Relaxed structures from a DFT study of an adlayer of CN on Al/Co-terminated CoAl(110)

They can include metastable forms and reference structures, such as a clean host or a free molecule. Learned potentials proposed many of the starting structures, and made any amorphous part.

A slab (Al32CCo32N), relaxed in rev-vdW-DF2 with the first 32 atoms held:
66
Lattice="9.8332 0 0 -3.2777 9.2708 0 0 0 22.5" pbc="T T F"
Al 0 0 6
Co 2.458 0 6
Al 4.917 0 6
Co 7.375 0 6
Co -0.819 2.318 6
Al 1.639 2.318 6
Co 4.097 2.318 6
Al 6.555 2.318 6
Al -1.639 4.635 6
Co 0.819 4.635 6
Al 3.278 4.635 6
Co 5.736 4.635 6
Co -2.458 6.953 6
Al 0 6.953 6
Co 2.458 6.953 6
Al 4.917 6.953 6
Co 0.819 1.159 8.007
Al 3.278 1.159 8.007
Co 5.736 1.159 8.007
Al 8.194 1.159 8.007
Al 0 3.477 8.007
Co 2.458 3.477 8.007
Al 4.917 3.477 8.007
Co 7.375 3.477 8.007
Co -0.819 5.794 8.007
Al 1.639 5.794 8.007
Co 4.097 5.794 8.007
Al 6.555 5.794 8.007
Al -1.639 8.112 8.007
Co 0.819 8.112 8.007
Al 3.278 8.112 8.007
Co 5.736 8.112 8.007
Co 2.47 0.01 10.027
Co 7.375 0.008 10.007
Al 1.629 2.326 10.011
Co 4.1 2.302 10.017
Al 6.559 2.32 10.02
Co 9.01 2.319 9.995
Al -1.637 4.633 10.013
Co 0.816 4.641 9.996
Al 3.281 4.634 9.999
Co 5.74 4.627 9.999
Co -2.45 6.946 9.993
Al 4.925 6.946 10.019
Al 0.003 6.956 10.033
Co 2.451 6.957 10.013
Al -3.275 9.266 9.994
Al 1.638 9.268 10.013
Co 0.793 1.127 11.913
Co 2.478 3.506 11.919
Co 7.396 3.476 11.94
Co 4.108 5.743 11.936
Co -0.822 5.769 11.944
Co 5.791 8.113 11.929
Co 5.78 1.062 11.998
Co 0.916 8.089 11.998
Al 4.931 3.428 12.132
Al 0.027 3.456 12.132
Al 1.648 5.782 12.143
Al 6.554 5.787 12.138
Al 3.39 8.047 12.118
Al -1.607 8.1 12.12
Al 8.215 1.148 12.152
Al 3.166 1.231 12.176
C 4.806 0.351 13.329
N 0.481 9.199 13.825

A slab (Al32CCo32N), relaxed in rev-vdW-DF2 with the first 32 atoms held:
66
Lattice="9.8332 0 0 -3.2777 9.2708 0 0 0 22.5" pbc="T T F"
Al 0 0 6
Co 2.458 0 6
Al 4.917 0 6
Co 7.375 0 6
Co -0.819 2.318 6
Al 1.639 2.318 6
Co 4.097 2.318 6
Al 6.555 2.318 6
Al -1.639 4.635 6
Co 0.819 4.635 6
Al 3.278 4.635 6
Co 5.736 4.635 6
Co -2.458 6.953 6
Al 0 6.953 6
Co 2.458 6.953 6
Al 4.917 6.953 6
Co 0.819 1.159 8.007
Al 3.278 1.159 8.007
Co 5.736 1.159 8.007
Al 8.194 1.159 8.007
Al 0 3.477 8.007
Co 2.458 3.477 8.007
Al 4.917 3.477 8.007
Co 7.375 3.477 8.007
Co -0.819 5.794 8.007
Al 1.639 5.794 8.007
Co 4.097 5.794 8.007
Al 6.555 5.794 8.007
Al -1.639 8.112 8.007
Co 0.819 8.112 8.007
Al 3.278 8.112 8.007
Co 5.736 8.112 8.007
Co 2.455 0.005 9.996
Co -0.811 2.311 9.993
Al 1.641 2.321 10.034
Co 4.089 2.322 10.014
Al 6.564 2.311 10.019
Al -1.637 4.631 9.994
Co 0.831 4.646 10.027
Al 3.277 4.633 10.013
Co 5.736 4.643 10.007
Co 2.461 6.937 10.018
Al -0.011 6.962 10.011
Al 4.92 6.956 10.02
Co 7.37 6.954 9.995
Al -3.276 9.268 10.013
Al 1.641 9.27 9.999
Co 4.1 9.263 9.999
Co 0.816 1.134 11.944
Co 5.746 1.108 11.936
Co 7.43 3.478 11.929
Co -0.847 5.763 11.913
Co 0.838 8.142 11.918
Co 5.757 8.111 11.941
Co 2.555 3.455 11.997
Co 4.141 5.697 11.999
Al 3.285 1.147 12.143
Al 8.192 1.151 12.138
Al 5.028 3.412 12.119
Al 0.032 3.465 12.12
Al -1.613 8.092 12.132
Al 3.292 8.064 12.132
Al 6.575 5.784 12.151
Al 1.526 5.868 12.175
C 3.165 4.989 13.329
N 2.117 4.565 13.822

A slab (Al32CCo32N), relaxed in rev-vdW-DF2 with the first 32 atoms held:
66
Lattice="9.8332 0 0 -3.2777 9.2708 0 0 0 22.5" pbc="T T F"
Al 0 0 6
Co 2.458 0 6
Al 4.917 0 6
Co 7.375 0 6
Co -0.819 2.318 6
Al 1.639 2.318 6
Co 4.097 2.318 6
Al 6.555 2.318 6
Al -1.639 4.635 6
Co 0.819 4.635 6
Al 3.278 4.635 6
Co 5.736 4.635 6
Co -2.458 6.953 6
Al 0 6.953 6
Co 2.458 6.953 6
Al 4.917 6.953 6
Co 0.819 1.159 8.007
Al 3.278 1.159 8.007
Co 5.736 1.159 8.007
Al 8.194 1.159 8.007
Al 0 3.477 8.007
Co 2.458 3.477 8.007
Al 4.917 3.477 8.007
Co 7.375 3.477 8.007
Co -0.819 5.794 8.007
Al 1.639 5.794 8.007
Co 4.097 5.794 8.007
Al 6.555 5.794 8.007
Al -1.639 8.112 8.007
Co 0.819 8.112 8.007
Al 3.278 8.112 8.007
Co 5.736 8.112 8.007
Al 0 0 9.989
Al 4.917 -0.001 9.991
Co 7.383 0.01 10.022
Al 1.637 2.311 10.026
Co 4.09 2.321 9.996
Al 6.544 2.326 10.017
Co 9.007 2.307 10.022
Al -1.638 4.635 9.991
Co 0.828 4.627 9.993
Al 3.279 4.634 10.011
Co 5.73 4.641 9.996
Al 0.012 6.944 10.018
Co 2.469 6.948 9.993
Co -2.453 6.962 10.029
Al 4.923 6.957 10.026
Co -0.826 9.263 10.029
Co 5.695 1.136 11.922
Co 2.467 3.482 11.942
Co 7.383 3.523 11.922
Co -0.814 5.738 11.921
Co 4.095 5.784 11.942
Co 0.874 8.126 11.921
Co 0.781 1.084 11.965
Co 5.794 8.173 11.965
Al 3.266 1.151 12.13
Al 0.006 3.457 12.121
Al 4.932 3.466 12.13
Al 1.632 5.799 12.127
Al 6.559 5.808 12.13
Al 3.298 8.113 12.121
Al 8.063 1.252 12.215
Al -1.488 8.006 12.245
N 9.287 0.386 13.448
C -2.798 8.931 13.414

A slab (Al32C2Co32N2), relaxed in rev-vdW-DF2 with the first 32 atoms held:
68
Lattice="9.8332 0 0 -3.2777 9.2708 0 0 0 22.5" pbc="T T F"
Al 0 0 6
Co 2.458 0 6
Al 4.917 0 6
Co 7.375 0 6
Co -0.819 2.318 6
Al 1.639 2.318 6
Co 4.097 2.318 6
Al 6.555 2.318 6
Al -1.639 4.635 6
Co 0.819 4.635 6
Al 3.278 4.635 6
Co 5.736 4.635 6
Co -2.458 6.953 6
Al 0 6.953 6
Co 2.458 6.953 6
Al 4.917 6.953 6
Co 0.819 1.159 8.007
Al 3.278 1.159 8.007
Co 5.736 1.159 8.007
Al 8.194 1.159 8.007
Al 0 3.477 8.007
Co 2.458 3.477 8.007
Al 4.917 3.477 8.007
Co 7.375 3.477 8.007
Co -0.819 5.794 8.007
Al 1.639 5.794 8.007
Co 4.097 5.794 8.007
Al 6.555 5.794 8.007
Al -1.639 8.112 8.007
Co 0.819 8.112 8.007
Al 3.278 8.112 8.007
Co 5.736 8.112 8.007
Co 2.459 0.002 9.989
Al 4.917 0.003 9.992
Co -0.809 2.324 10.023
Al 1.648 2.31 10.019
Co 4.088 2.325 10.013
Al 6.562 2.313 10.031
Al -1.637 4.629 9.995
Al 3.271 4.636 10.003
Co 5.741 4.637 10.023
Co 2.458 6.939 10.018
Co -2.448 6.954 10.003
Al -0.005 6.97 10.006
Al 4.915 6.961 10.02
Co 4.091 9.267 9.991
Al 6.552 9.267 9.987
Co 0.812 4.64 10.051
Co 0.799 1.089 11.91
Co 5.723 1.105 11.938
Co 0.835 8.172 11.916
Co 5.746 8.159 11.928
Co 2.551 3.466 11.981
Co 7.371 3.551 11.982
Co 4.11 5.699 12.002
Co -0.931 5.793 11.972
Al 3.259 1.159 12.142
Al 8.17 1.166 12.12
Al 0.125 3.358 12.148
Al 5 3.414 12.118
Al 1.481 5.89 12.133
Al 6.497 5.868 12.121
Al -1.625 8.115 12.146
Al 3.288 8.072 12.133
C -1.211 4.635 13.307
C 3.099 5.006 13.312
N 2.018 4.592 13.745
N -1.203 3.502 13.797

A slab (Al32C2Co32N2), relaxed in rev-vdW-DF2 with the first 32 atoms held:
68
Lattice="9.8332 0 0 -3.2777 9.2708 0 0 0 22.5" pbc="T T F"
Al 0 0 6
Co 2.458 0 6
Al 4.917 0 6
Co 7.375 0 6
Co -0.819 2.318 6
Al 1.639 2.318 6
Co 4.097 2.318 6
Al 6.555 2.318 6
Al -1.639 4.635 6
Co 0.819 4.635 6
Al 3.278 4.635 6
Co 5.736 4.635 6
Co -2.458 6.953 6
Al 0 6.953 6
Co 2.458 6.953 6
Al 4.917 6.953 6
Co 0.819 1.159 8.007
Al 3.278 1.159 8.007
Co 5.736 1.159 8.007
Al 8.194 1.159 8.007
Al 0 3.477 8.007
Co 2.458 3.477 8.007
Al 4.917 3.477 8.007
Co 7.375 3.477 8.007
Co -0.819 5.794 8.007
Al 1.639 5.794 8.007
Co 4.097 5.794 8.007
Al 6.555 5.794 8.007
Al -1.639 8.112 8.007
Co 0.819 8.112 8.007
Al 3.278 8.112 8.007
Co 5.736 8.112 8.007
Co 2.45 0.003 10.009
Co 7.384 0.008 10.025
Co -0.82 2.318 10.037
Al 1.636 2.324 10.002
Co 4.097 2.318 10.03
Al 6.557 2.312 10.002
Co 0.81 4.628 10.025
Al 3.27 4.637 10.032
Co 5.744 4.633 10.009
Al -1.645 4.651 10.005
Al 4.914 6.947 9.988
Co -2.459 6.954 9.989
Al 0.002 6.96 9.988
Co 2.458 6.953 9.984
Al -3.272 9.256 10.006
Al 1.646 9.269 10.032
Co 4.104 5.845 11.931
Co -0.808 5.863 11.907
Co 5.724 8.044 11.907
Co 0.812 8.062 11.931
Co 0.916 1.163 11.98
Co 5.728 1.237 11.995
Co 2.466 3.398 11.995
Co 7.278 3.474 11.979
Al 3.346 1.084 12.124
Al 8.333 1.053 12.128
Al -0.14 3.584 12.127
Al 4.848 3.551 12.124
Al 1.656 5.78 12.121
Al 3.26 8.127 12.121
Al 6.567 5.795 12.15
Al -1.651 8.112 12.15
C 1.189 2.322 13.317
C 7.003 2.315 13.316
N 6.995 1.179 13.797
N 1.199 3.459 13.797

A slab (Al32C2Co32N2), relaxed in rev-vdW-DF2 with the first 32 atoms held:
68
Lattice="9.8332 0 0 -3.2777 9.2708 0 0 0 22.5" pbc="T T F"
Al 0 0 6
Co 2.458 0 6
Al 4.917 0 6
Co 7.375 0 6
Co -0.819 2.318 6
Al 1.639 2.318 6
Co 4.097 2.318 6
Al 6.555 2.318 6
Al -1.639 4.635 6
Co 0.819 4.635 6
Al 3.278 4.635 6
Co 5.736 4.635 6
Co -2.458 6.953 6
Al 0 6.953 6
Co 2.458 6.953 6
Al 4.917 6.953 6
Co 0.819 1.159 8.007
Al 3.278 1.159 8.007
Co 5.736 1.159 8.007
Al 8.194 1.159 8.007
Al 0 3.477 8.007
Co 2.458 3.477 8.007
Al 4.917 3.477 8.007
Co 7.375 3.477 8.007
Co -0.819 5.794 8.007
Al 1.639 5.794 8.007
Co 4.097 5.794 8.007
Al 6.555 5.794 8.007
Al -1.639 8.112 8.007
Co 0.819 8.112 8.007
Al 3.278 8.112 8.007
Co 5.736 8.112 8.007
Al 4.918 0.001 9.99
Co -0.805 2.327 10.034
Al 1.652 2.32 10.019
Co 4.099 2.313 9.994
Al 6.551 2.322 10.02
Co 0.811 4.631 10.025
Al 3.276 4.636 9.984
Co 5.738 4.646 10.019
Al 8.189 4.637 9.973
Al 0.009 6.944 10.017
Co 2.456 6.955 9.991
Al 4.905 6.957 10.025
Co -0.829 9.268 10.012
Co 4.103 9.264 10.011
Al 6.555 9.265 9.994
Co 7.37 6.955 10.053
Co 5.688 1.135 11.936
Co 2.505 3.519 11.921
Co 7.415 3.557 11.946
Co -0.87 5.701 11.941
Co 4.036 5.755 11.922
Co 0.861 8.154 11.919
Co 0.73 1.128 11.983
Co 5.681 8.208 11.98
Al 3.235 1.17 12.126
Al 8.104 1.236 12.095
Al 4.929 3.468 12.125
Al 1.606 5.812 12.128
Al -1.511 8.032 12.12
Al 3.275 8.096 12.138
Al 0.132 3.412 12.242
Al 6.405 5.89 12.19
C -2.883 9.238 13.307
C -1.199 4.296 13.426
N 7.638 5.059 13.428
N 6.915 8.089 13.759

A slab (Al32C2Co32N2), relaxed in rev-vdW-DF2 with the first 32 atoms held:
68
Lattice="9.8332 0 0 -3.2777 9.2708 0 0 0 22.5" pbc="T T F"
Al 0 0 6
Co 2.458 0 6
Al 4.917 0 6
Co 7.375 0 6
Co -0.819 2.318 6
Al 1.639 2.318 6
Co 4.097 2.318 6
Al 6.555 2.318 6
Al -1.639 4.635 6
Co 0.819 4.635 6
Al 3.278 4.635 6
Co 5.736 4.635 6
Co -2.458 6.953 6
Al 0 6.953 6
Co 2.458 6.953 6
Al 4.917 6.953 6
Co 0.819 1.159 8.007
Al 3.278 1.159 8.007
Co 5.736 1.159 8.007
Al 8.194 1.159 8.007
Al 0 3.477 8.007
Co 2.458 3.477 8.007
Al 4.917 3.477 8.007
Co 7.375 3.477 8.007
Co -0.819 5.794 8.007
Al 1.639 5.794 8.007
Co 4.097 5.794 8.007
Al 6.555 5.794 8.007
Al -1.639 8.112 8.007
Co 0.819 8.112 8.007
Al 3.278 8.112 8.007
Co 5.736 8.112 8.007
Al 1.648 2.311 10.028
Co 4.093 2.317 10.008
Al 6.564 2.311 10.028
Co 9.01 2.317 10.009
Al 3.276 4.627 9.996
Al 8.193 4.627 9.996
Co 0.827 4.652 10.032
Co 5.744 4.652 10.032
Co -2.453 6.938 10.013
Co 2.464 6.938 10.013
Al -0.002 6.965 10.013
Al 4.914 6.965 10.013
Al -3.273 9.268 9.993
Co -0.819 9.268 9.996
Al 1.643 9.268 9.993
Co 4.097 9.268 9.996
Co 0.82 1.09 11.936
Co 5.737 1.091 11.936
Co 0.859 8.146 11.919
Co 5.776 8.146 11.919
Co 2.58 3.443 11.99
Co 7.497 3.443 11.99
Co -0.804 5.683 11.972
Co 4.112 5.683 11.972
Al 3.278 1.136 12.145
Al 8.195 1.136 12.145
Al 0.121 3.404 12.087
Al 5.038 3.404 12.087
Al -1.601 8.06 12.128
Al 3.316 8.06 12.129
Al 1.56 5.867 12.163
Al 6.477 5.867 12.164
C -1.753 4.984 13.33
C 3.164 4.984 13.33
N 2.131 4.541 13.832
N 7.047 4.541 13.832

A slab (Al32C3Co32N3), relaxed in rev-vdW-DF2 with the first 32 atoms held:
70
Lattice="9.8332 0 0 -3.2777 9.2708 0 0 0 22.5" pbc="T T F"
Al 0 0 6
Co 2.458 0 6
Al 4.917 0 6
Co 7.375 0 6
Co -0.819 2.318 6
Al 1.639 2.318 6
Co 4.097 2.318 6
Al 6.555 2.318 6
Al -1.639 4.635 6
Co 0.819 4.635 6
Al 3.278 4.635 6
Co 5.736 4.635 6
Co -2.458 6.953 6
Al 0 6.953 6
Co 2.458 6.953 6
Al 4.917 6.953 6
Co 0.819 1.159 8.007
Al 3.278 1.159 8.007
Co 5.736 1.159 8.007
Al 8.194 1.159 8.007
Al 0 3.477 8.007
Co 2.458 3.477 8.007
Al 4.917 3.477 8.007
Co 7.375 3.477 8.007
Co -0.819 5.794 8.007
Al 1.639 5.794 8.007
Co 4.097 5.794 8.007
Al 6.555 5.794 8.007
Al -1.639 8.112 8.007
Co 0.819 8.112 8.007
Al 3.278 8.112 8.007
Co 5.736 8.112 8.007
Co 2.467 0 10.02
Al 9.831 0 9.998
Al 1.641 2.324 10.031
Co 4.101 2.321 10.017
Al 6.558 2.33 10.003
Co 9.019 2.296 10.01
Co 0.823 4.637 10.022
Al 3.271 4.629 9.989
Co 5.729 4.649 9.995
Al 8.193 4.634 9.968
Co 2.47 6.94 10.047
Al -0.003 6.951 10.015
Al 4.933 6.954 10.011
Co 7.365 6.964 10.005
Al 1.647 9.259 9.988
Co 7.37 0.001 10.052
Co 7.433 3.537 11.901
Co -0.867 5.715 11.903
Co 0.838 1.047 11.997
Co 5.638 1.136 11.971
Co 2.549 3.49 11.977
Co 4.144 5.665 11.958
Co 5.852 8.097 11.971
Co 0.825 8.182 11.966
Al 3.23 1.208 12.121
Al 8.049 1.247 12.135
Al 0.026 3.42 12.118
Al 5.027 3.44 12.115
Al 1.491 5.848 12.147
Al -1.543 8.036 12.115
Al 3.437 7.959 12.128
Al 6.564 5.79 12.157
C 9.662 0.364 13.318
C 3.149 5.045 13.312
C 2.088 9.229 13.289
N 2.105 8.075 13.73
N 5.3 9.22 13.74
N 2.083 4.665 13.798

A slab (Al32C3Co32N3), relaxed in rev-vdW-DF2 with the first 32 atoms held:
70
Lattice="9.8332 0 0 -3.2777 9.2708 0 0 0 22.5" pbc="T T F"
Al 0 0 6
Co 2.458 0 6
Al 4.917 0 6
Co 7.375 0 6
Co -0.819 2.318 6
Al 1.639 2.318 6
Co 4.097 2.318 6
Al 6.555 2.318 6
Al -1.639 4.635 6
Co 0.819 4.635 6
Al 3.278 4.635 6
Co 5.736 4.635 6
Co -2.458 6.953 6
Al 0 6.953 6
Co 2.458 6.953 6
Al 4.917 6.953 6
Co 0.819 1.159 8.007
Al 3.278 1.159 8.007
Co 5.736 1.159 8.007
Al 8.194 1.159 8.007
Al 0 3.477 8.007
Co 2.458 3.477 8.007
Al 4.917 3.477 8.007
Co 7.375 3.477 8.007
Co -0.819 5.794 8.007
Al 1.639 5.794 8.007
Co 4.097 5.794 8.007
Al 6.555 5.794 8.007
Al -1.639 8.112 8.007
Co 0.819 8.112 8.007
Al 3.278 8.112 8.007
Co 5.736 8.112 8.007
Co 2.44 0.002 10.006
Al 4.917 0.009 9.972
Co -0.803 2.324 10.03
Al 1.646 2.311 10.008
Co 4.081 2.323 10.008
Al 6.552 2.319 10.025
Co 0.819 4.639 10.034
Al 3.273 4.643 9.998
Co 5.731 4.637 10.024
Al 8.192 4.627 9.989
Co 2.453 6.943 10.021
Co -2.443 6.96 10.033
Al 0.004 6.966 9.996
Al 4.909 6.955 10.035
Co 4.106 9.262 9.999
Al 6.549 9.258 9.991
Co 5.691 1.106 11.924
Co 0.851 8.201 11.887
Co 0.723 1.105 11.96
Co 2.548 3.497 11.978
Co 7.345 3.571 11.987
Co 4.102 5.716 11.986
Co -0.916 5.768 11.957
Co 5.671 8.203 11.983
Al 3.234 1.16 12.143
Al 8.1 1.234 12.087
Al 0.127 3.399 12.128
Al 4.968 3.4 12.125
Al 1.494 5.914 12.128
Al 6.48 5.875 12.1
Al 3.271 8.099 12.131
Al -1.526 8.058 12.163
C -1.204 4.635 13.315
C 2.825 4.652 13.321
C -2.905 9.263 13.334
N -1.236 3.506 13.806
N 2.846 5.793 13.79
N 6.854 8.132 13.818

A slab (Al32C3Co32N3), relaxed in rev-vdW-DF2 with the first 32 atoms held:
70
Lattice="9.8332 0 0 -3.2777 9.2708 0 0 0 22.5" pbc="T T F"
Al 0 0 6
Co 2.458 0 6
Al 4.917 0 6
Co 7.375 0 6
Co -0.819 2.318 6
Al 1.639 2.318 6
Co 4.097 2.318 6
Al 6.555 2.318 6
Al -1.639 4.635 6
Co 0.819 4.635 6
Al 3.278 4.635 6
Co 5.736 4.635 6
Co -2.458 6.953 6
Al 0 6.953 6
Co 2.458 6.953 6
Al 4.917 6.953 6
Co 0.819 1.159 8.007
Al 3.278 1.159 8.007
Co 5.736 1.159 8.007
Al 8.194 1.159 8.007
Al 0 3.477 8.007
Co 2.458 3.477 8.007
Al 4.917 3.477 8.007
Co 7.375 3.477 8.007
Co -0.819 5.794 8.007
Al 1.639 5.794 8.007
Co 4.097 5.794 8.007
Al 6.555 5.794 8.007
Al -1.639 8.112 8.007
Co 0.819 8.112 8.007
Al 3.278 8.112 8.007
Co 5.736 8.112 8.007
Co 2.458 0.003 10.018
Co 7.368 0.007 10.047
Al 9.824 0.001 9.998
Al 1.637 2.325 10.027
Co 4.114 2.327 10.029
Al 6.561 2.331 9.998
Co 9.016 2.302 10.014
Al -1.639 4.642 9.976
Co 0.824 4.624 10.006
Al 3.272 4.624 9.989
Co 5.718 4.639 10.007
Al -0.002 6.951 10.023
Co 2.478 6.956 10.027
Al 4.927 6.955 10.018
Co 7.36 6.962 10.011
Al 1.636 9.259 9.982
Co 5.624 1.131 11.944
Co 7.412 3.558 11.895
Co -0.867 5.738 11.93
Co 0.821 1.057 11.993
Co 2.404 3.568 11.982
Co 4 5.745 11.958
Co 5.823 8.11 11.974
Co 0.795 8.199 11.974
Al 3.209 1.238 12.1
Al 8.031 1.268 12.135
Al -0.007 3.437 12.14
Al 6.51 5.795 12.136
Al 1.542 5.862 12.086
Al -1.57 8.049 12.121
Al 5.033 3.421 12.164
Al 3.391 8.028 12.156
C 5.327 0.007 13.307
C 9.647 0.373 13.316
C 3.661 4.635 13.334
N 5.28 9.239 13.737
N 3.598 3.506 13.821
N 2.033 8.152 13.805

A slab (Al32C3Co32N3), relaxed in rev-vdW-DF2 with the first 32 atoms held:
70
Lattice="9.8332 0 0 -3.2777 9.2708 0 0 0 22.5" pbc="T T F"
Al 0 0 6
Co 2.458 0 6
Al 4.917 0 6
Co 7.375 0 6
Co -0.819 2.318 6
Al 1.639 2.318 6
Co 4.097 2.318 6
Al 6.555 2.318 6
Al -1.639 4.635 6
Co 0.819 4.635 6
Al 3.278 4.635 6
Co 5.736 4.635 6
Co -2.458 6.953 6
Al 0 6.953 6
Co 2.458 6.953 6
Al 4.917 6.953 6
Co 0.819 1.159 8.007
Al 3.278 1.159 8.007
Co 5.736 1.159 8.007
Al 8.194 1.159 8.007
Al 0 3.477 8.007
Co 2.458 3.477 8.007
Al 4.917 3.477 8.007
Co 7.375 3.477 8.007
Co -0.819 5.794 8.007
Al 1.639 5.794 8.007
Co 4.097 5.794 8.007
Al 6.555 5.794 8.007
Al -1.639 8.112 8.007
Co 0.819 8.112 8.007
Al 3.278 8.112 8.007
Co 5.736 8.112 8.007
Co 2.44 0.004 10.008
Al 4.916 0.006 9.976
Co -0.8 2.321 10.027
Al 1.649 2.319 10.018
Co 4.082 2.327 10.012
Al 6.553 2.316 10.024
Co 0.812 4.643 10.048
Al 3.268 4.637 9.998
Co 5.736 4.639 10.018
Al 8.192 4.625 9.982
Co 2.46 6.937 10.014
Co -2.442 6.963 10.029
Al 0.005 6.967 9.998
Al 4.915 6.961 10.027
Co 4.102 9.259 10.007
Al 6.55 9.26 9.99
Co 5.688 1.103 11.93
Co -0.932 5.767 11.945
Co 0.855 8.194 11.895
Co 0.722 1.111 11.959
Co 2.544 3.476 11.975
Co 7.351 3.565 11.974
Co 4.099 5.693 11.992
Co 5.681 8.204 11.983
Al 3.231 1.161 12.136
Al 8.097 1.227 12.086
Al 4.985 3.414 12.121
Al 1.475 5.905 12.136
Al 6.486 5.874 12.101
Al 3.27 8.072 12.14
Al 0.112 3.394 12.155
Al -1.524 8.057 12.165
C 0.379 0 13.335
C -1.228 4.644 13.308
C 3.092 5.01 13.316
N 2.002 4.607 13.737
N 8.588 3.518 13.806
N 6.87 8.142 13.823

A slab (Al32C4Co32N4), relaxed in rev-vdW-DF2 with the first 32 atoms held:
72
Lattice="9.8332 0 0 -3.2777 9.2708 0 0 0 22.5" pbc="T T F"
Al 0 0 6
Co 2.458 0 6
Al 4.917 0 6
Co 7.375 0 6
Co -0.819 2.318 6
Al 1.639 2.318 6
Co 4.097 2.318 6
Al 6.555 2.318 6
Al -1.639 4.635 6
Co 0.819 4.635 6
Al 3.278 4.635 6
Co 5.736 4.635 6
Co -2.458 6.953 6
Al 0 6.953 6
Co 2.458 6.953 6
Al 4.917 6.953 6
Co 0.819 1.159 8.007
Al 3.278 1.159 8.007
Co 5.736 1.159 8.007
Al 8.194 1.159 8.007
Al 0 3.477 8.007
Co 2.458 3.477 8.007
Al 4.917 3.477 8.007
Co 7.375 3.477 8.007
Co -0.819 5.794 8.007
Al 1.639 5.794 8.007
Co 4.097 5.794 8.007
Al 6.555 5.794 8.007
Al -1.639 8.112 8.007
Co 0.819 8.112 8.007
Al 3.278 8.112 8.007
Co 5.736 8.112 8.007
Co 2.464 0.005 10.013
Co 7.359 0.002 10.045
Al 9.824 -0.001 9.983
Co -0.813 2.305 10.045
Al 1.649 2.322 10.007
Co 4.099 2.326 10.012
Al 6.555 2.33 10.007
Co 0.804 4.638 10.045
Al 3.269 4.635 9.983
Co 5.742 4.641 10.012
Al 8.196 4.628 9.983
Co 2.465 6.94 10.045
Co -2.456 6.961 10.012
Al 0 6.965 10.008
Al 4.927 6.957 10.007
Al 1.64 9.263 9.984
Co 0.845 1.04 11.963
Co 5.614 1.144 11.963
Co 2.547 3.498 11.959
Co 7.364 3.568 11.96
Co 4.123 5.676 11.963
Co -0.942 5.779 11.963
Co 5.825 8.133 11.959
Co 0.809 8.203 11.961
Al 3.221 1.22 12.119
Al 8.009 1.236 12.117
Al 0.133 3.33 12.118
Al 4.992 3.445 12.118
Al 1.454 5.871 12.118
Al 6.499 5.855 12.119
Al 3.411 7.966 12.119
Al -1.563 8.08 12.119
C 9.66 0.411 13.294
C -1.194 4.611 13.295
C 3.106 5.047 13.295
C 2.083 9.248 13.296
N 8.567 0.033 13.727
N -1.188 3.455 13.731
N 2.014 4.668 13.729
N 2.09 8.092 13.731

A slab (Al32C4Co32N4), relaxed in rev-vdW-DF2 with the first 32 atoms held:
72
Lattice="9.8332 0 0 -3.2777 9.2708 0 0 0 22.5" pbc="T T F"
Al 0 0 6
Co 2.458 0 6
Al 4.917 0 6
Co 7.375 0 6
Co -0.819 2.318 6
Al 1.639 2.318 6
Co 4.097 2.318 6
Al 6.555 2.318 6
Al -1.639 4.635 6
Co 0.819 4.635 6
Al 3.278 4.635 6
Co 5.736 4.635 6
Co -2.458 6.953 6
Al 0 6.953 6
Co 2.458 6.953 6
Al 4.917 6.953 6
Co 0.819 1.159 8.007
Al 3.278 1.159 8.007
Co 5.736 1.159 8.007
Al 8.194 1.159 8.007
Al 0 3.477 8.007
Co 2.458 3.477 8.007
Al 4.917 3.477 8.007
Co 7.375 3.477 8.007
Co -0.819 5.794 8.007
Al 1.639 5.794 8.007
Co 4.097 5.794 8.007
Al 6.555 5.794 8.007
Al -1.639 8.112 8.007
Co 0.819 8.112 8.007
Al 3.278 8.112 8.007
Co 5.736 8.112 8.007
Co 2.464 0.018 10.022
Co -0.809 2.308 10.038
Al 1.65 2.325 10.01
Co 4.087 2.317 10.032
Al 6.55 2.318 10.018
Co 0.804 4.637 10.039
Al 3.274 4.637 9.987
Co 5.742 4.635 10.018
Al 8.195 4.624 9.986
Co 2.467 6.944 10.035
Co -2.455 6.955 10.011
Al -0.003 6.965 10.001
Al 4.928 6.954 10.012
Al 1.642 9.268 9.957
Co 4.095 9.265 10.04
Al 6.551 9.266 9.978
Co 5.655 1.061 11.924
Co 0.879 8.198 11.914
Co 0.839 1.04 11.952
Co 2.554 3.509 11.959
Co 7.37 3.557 11.969
Co 4.128 5.686 11.98
Co -0.935 5.769 11.967
Co 5.838 8.12 11.959
Al 8.053 1.232 12.094
Al 0.139 3.335 12.12
Al 4.999 3.41 12.101
Al 6.507 5.843 12.123
Al 1.471 5.861 12.087
Al 3.413 7.989 12.149
Al -1.541 8.079 12.091
Al 3.186 1.238 12.252
C 9.671 0.405 13.292
C -1.194 4.605 13.3
C 3.103 5.059 13.311
C 4.472 0.281 13.442
N 2.221 8.832 13.417
N 8.586 0.017 13.733
N -1.188 3.45 13.735
N 2.017 4.669 13.746
